Relaxed crystal structures

Rh3Al (I4/mmm), relaxed in r2SCAN:
{"group": "I4/mmm", "cell": {"a": 3.832, "c": 7.443}, "sites": [["Rh", "2a", 0, 0, 0], ["Rh", "4d", 0, 0.5, 0.25], ["Al", "2b", 0, 0, 0.5]]}

NaRh2Al (Fm-3m), relaxed in r2SCAN:
{"group": "Fm-3m", "cell": {"a": 6.1}, "sites": [["Al", "4a", 0, 0, 0], ["Na", "4b", 0.5, 0.5, 0.5], ["Rh", "8c", 0.25, 0.25, 0.25]]}

RhAlGe (F-43m), relaxed in r2SCAN:
{"group": "F-43m", "cell": {"a": 5.823}, "sites": [["Rh", "4a", 0, 0, 0], ["Al", "4c", 0.25, 0.25, 0.25], ["Ge", "4d", 0.75, 0.75, 0.75]]}

RhGaAl (F-43m), relaxed in r2SCAN:
{"group": "F-43m", "cell": {"a": 5.832}, "sites": [["Rh", "4a", 0, 0, 0], ["Al", "4c", 0.25, 0.25, 0.25], ["Ga", "4d", 0.75, 0.75, 0.75]]}

Rh2TlAl (P4/mmm), relaxed in r2SCAN:
{"group": "P4/mmm", "cell": {"a": 2.994, "c": 6.905}, "sites": [["Al", "1a", 0, 0, 0], ["Tl", "1b", 0, 0, 0.5], ["Rh", "2h", 0.5, 0.5, 0.2125]]}

Rh2AlPb (P4/mmm), relaxed in r2SCAN:
{"group": "P4/mmm", "cell": {"a": 3.036, "c": 6.954}, "sites": [["Al", "1a", 0, 0, 0], ["Pb", "1b", 0, 0, 0.5], ["Rh", "2h", 0.5, 0.5, 0.2113]]}

Rh2AlSn (P4/mmm), relaxed in r2SCAN:
{"group": "P4/mmm", "cell": {"a": 2.987, "c": 6.755}, "sites": [["Al", "1a", 0, 0, 0], ["Sn", "1b", 0, 0, 0.5], ["Rh", "2h", 0.5, 0.5, 0.2248]]}

Rh2AlGe (P4/mmm), relaxed in r2SCAN:
{"group": "P4/mmm", "cell": {"a": 2.909, "c": 6.481}, "sites": [["Al", "1a", 0, 0, 0], ["Ge", "1b", 0, 0, 0.5], ["Rh", "2h", 0.5, 0.5, 0.2476]]}

RhAl2 (I4/mmm), relaxed in PBEsol:
{"group": "I4/mmm", "cell": {"a": 3.177, "c": 8.275}, "sites": [["Rh", "2a", 0, 0, 0], ["Al", "4e", 0, 0, 0.3404]]}

MgRhAl (I4mm), relaxed in PBEsol:
{"group": "I4mm", "cell": {"a": 3.105, "c": 9.577}, "sites": [["Rh", "2a", 0, 0, 0], ["Al", "2a", 0, 0, 0.3748], ["Mg", "2a", 0, 0, 0.672]]}

MgRhAl (Imm2), relaxed in PBEsol:
{"group": "Imm2", "cell": {"a": 3.02, "b": 3.217, "c": 9.499}, "sites": [["Rh", "2a", 0, 0, 0], ["Al", "2a", 0, 0, 0.3754], ["Mg", "2a", 0, 0, 0.6729]]}

RhZnAl (I4mm), relaxed in PBEsol:
{"group": "I4mm", "cell": {"a": 3.086, "c": 8.53}, "sites": [["Rh", "2a", 0, 0, 0], ["Al", "2a", 0, 0, 0.3478], ["Zn", "2a", 0, 0, 0.6715]]}
